Relaxed structures from a DFT study of these cases:
- MoCl5 adsorbed on a full inhibitor layer of butylphosphonic acid (bound by BuPO3H2 + OH* → PC4H10O3* + H2O; 3.3 per nm²) on amorphous HfO2 with 6.7 OH per nm²
- the reaction O-H* + MoCl5 → O-MoCl4* + HCl at a full inhibitor layer of butylphosphonic acid (bound by BuPO3H2 + OH* → PC4H10O3* + H2O; 3.3 per nm²) on amorphous HfO2 with 6.7 OH per nm²
- the reaction [C4H10O3P]H* + MoCl5 → [C4H10O3P]MoCl4* + HCl at a full inhibitor layer of butylphosphonic acid (bound by BuPO3H2 + OH* → PC4H10O3* + H2O; 3.3 per nm²) on amorphous HfO2 with 6.7 OH per nm²
- the reaction MoCl5 → MoCl4* + Cl* at a full inhibitor layer of butylphosphonic acid (bound by BuPO3H2 + OH* → PC4H10O3* + H2O; 3.3 per nm²) on amorphous HfO2 with 6.7 OH per nm²
- MoCl5 adsorbed on a full inhibitor layer of butylphosphonic acid (bound by BuPO3H2 + OH* → PC4H10O3* + H2O; 3.3 per nm²), less one molecule per cell, on amorphous HfO2 with 6.7 OH per nm²
- the reaction O-H* + MoCl5 → O-MoCl4* + HCl at a full inhibitor layer of butylphosphonic acid (bound by BuPO3H2 + OH* → PC4H10O3* + H2O; 3.3 per nm²), less one molecule per cell, on amorphous HfO2 with 6.7 OH per nm²
- the reaction [C4H9O3P]H* + MoCl5 → [C4H9O3P]MoCl4* + HCl at a full inhibitor layer of butylphosphonic acid (bound by BuPO3H2 + OH* → PC4H10O3* + H2O; 3.3 per nm²), less one molecule per cell, on amorphous HfO2 with 6.7 OH per nm²

They can include metastable forms and reference structures, such as a clean host or a free molecule. Learned potentials proposed many of the starting structures, and made any amorphous part.

A slab (C12Cl4H40Hf28MoO69P3, net moment 1 μB), relaxed in r2SCAN+rVV10 with the first 49 atoms held:
157
Lattice="11.0452 0 0 -0.3012 10.8186 0 0 0 30" pbc="T T F"
H 3.936 6.808 6
O 4.147 7.473 6.655
H 0.503 1.544 7.021
H 2.618 3.776 7.005
O 1.034 0.885 7.479
O 1.971 3.436 7.627
H 6.892 8.544 7.691
O 1.544 9.102 7.87
O 9.528 8.735 8.066
Hf 3.057 7.979 8.209
H 4.377 10.627 8.22
O 2.018 6.307 8.3
O 4.565 9.685 8.312
O 6.901 8.257 8.61
Hf -0.088 9.996 8.559
O 10.165 4.413 8.75
Hf 2.333 1.742 8.914
O 4.261 1.958 8.916
Hf 1.026 4.792 8.981
H 6.879 6.044 8.958
O 9.872 0.572 9.287
O 6.962 5.309 9.578
O 7.571 2.533 9.751
Hf 8.725 8.243 9.782
O 1.72 0.124 9.932
Hf 5.617 9.168 10.042
O 1.548 3.061 10.13
Hf 8.717 4.309 10.109
O 3.958 7.954 10.117
Hf 5.618 2.347 10.356
O 9.403 6.454 10.389
O 10.53 9.066 10.431
O 5.564 0.263 10.567
Hf 8.797 1.012 10.78
O 7.66 9.826 10.836
O 0.983 5.385 10.872
O 5.046 4.194 10.951
O 6.887 7.56 10.973
O 9.74 2.813 11.216
Hf 6.206 5.764 11.69
O 1.466 8.172 11.661
Hf 0.733 10.249 11.7
Hf -0.152 6.857 11.828
Hf 0.517 3.438 11.92
O 7.726 4.499 11.956
O 4.279 2.079 12.061
O 6.846 1.814 12.203
Hf 3.387 7.977 12.179
O 5.192 9.052 12.168
O 9.942 0.167 12.271
O 0.978 1.457 12.316
O 4.205 6.098 12.37
O 10.345 5.03 12.639
O 2.817 10.142 12.567
Hf 5.163 0.304 12.666
Hf 7.4 8.696 12.73
Hf 4.021 4.004 12.753
O 9.412 8.087 12.77
O 2.133 3.781 13.182
O 6.777 6.86 13.388
O 6.697 10.456 13.482
Hf 7.45 3.091 13.644
O 0.447 9.878 13.694
O 5.631 4.112 13.942
O 0.402 6.854 13.945
Hf 10.815 1.054 13.988
O -0.005 3.13 14.21
O 3.081 8.036 14.249
O 8.873 1.759 14.253
O 8.228 4.83 14.52
O 4.404 0.244 14.551
Hf 10.226 5.093 14.667
Hf 10.169 8.567 14.732
Hf 2.251 10.077 14.715
O 7.928 8.738 14.82
H 4.762 7.009 14.932
O 1.652 1.131 15.011
Hf 7.936 0.13 15.127
O 6.56 1.81 15.1
O 3.236 5.126 15.058
Hf 1.862 3.308 15.236
Hf 7.441 6.638 15.303
Hf 1.932 6.819 15.444
O 9.638 10.512 15.359
O 3.797 2.754 15.636
O 5.332 6.596 15.599
O 9.48 6.83 15.639
O 0.874 5.078 15.832
O 0.953 8.622 15.808
Hf 4.957 4.513 16.027
Hf 4.979 1.2 16.269
O 9.6 3.954 16.579
O 6.884 5.158 16.697
O 3.226 10.145 16.68
O 6.31 10.634 16.707
H 7.53 4.462 16.881
O 0.785 2.752 17.084
H 6.346 9.763 17.135
O 5.763 2.897 17.294
O 7.092 7.835 17.267
O 2.567 6.961 17.432
P 10.617 3.505 17.587
H 6.245 7.527 17.725
O 4.125 5.037 17.821
H 10.077 6.383 17.787
H 7.795 7.818 17.927
O 4.05 1.091 18.213
H 5.399 2.995 18.182
P 3.104 10.52 18.185
H 1.206 0.546 18.306
P 3.688 6.416 18.34
H 0.971 9.604 18.31
H 1.025 5.072 18.436
O 4.851 7.404 18.439
O 9.806 2.394 18.521
C 1.416 10.504 18.749
C 0.03 4.77 18.771
C 10.158 5.995 18.805
H 4.336 8.651 18.757
Cl 8.938 10.32 18.908
H 9.151 5.699 19.115
O 3.901 9.561 19.089
H 0.65 7.376 19.391
H 10.073 7.987 19.584
C 10.69 7.094 19.723
Cl 6.599 1.027 19.834
Mo 8.753 1.625 19.778
H 0.134 4.296 19.752
H 2.177 5.578 19.992
C 3.108 6.143 20.017
H 4.433 4.468 20.309
C 1.325 10.488 20.279
H 2.884 7.118 20.462
H 3.122 1.203 20.559
Cl 8.134 3.699 20.631
H 0.284 10.309 20.561
H 1.477 1.783 20.652
H 1.901 9.637 20.658
C 4.149 5.381 20.843
C 2.129 0.949 20.942
H 5.06 5.98 20.937
C 10.699 6.733 21.203
H 0.303 5.882 21.42
H 9.694 6.475 21.545
Cl 9.733 1.126 21.725
H 0.007 7.572 21.806
H 2.703 4.426 22.112
C 3.632 4.999 22.225
C 2.191 0.829 22.458
H 4.894 3.256 22.472
H 2.913 0.062 22.75
H 3.369 5.904 22.784
H 1.224 0.546 22.878
H 2.497 1.767 22.924
C 4.649 4.178 23.005
H 5.58 4.733 23.14
H 4.276 3.905 23.993
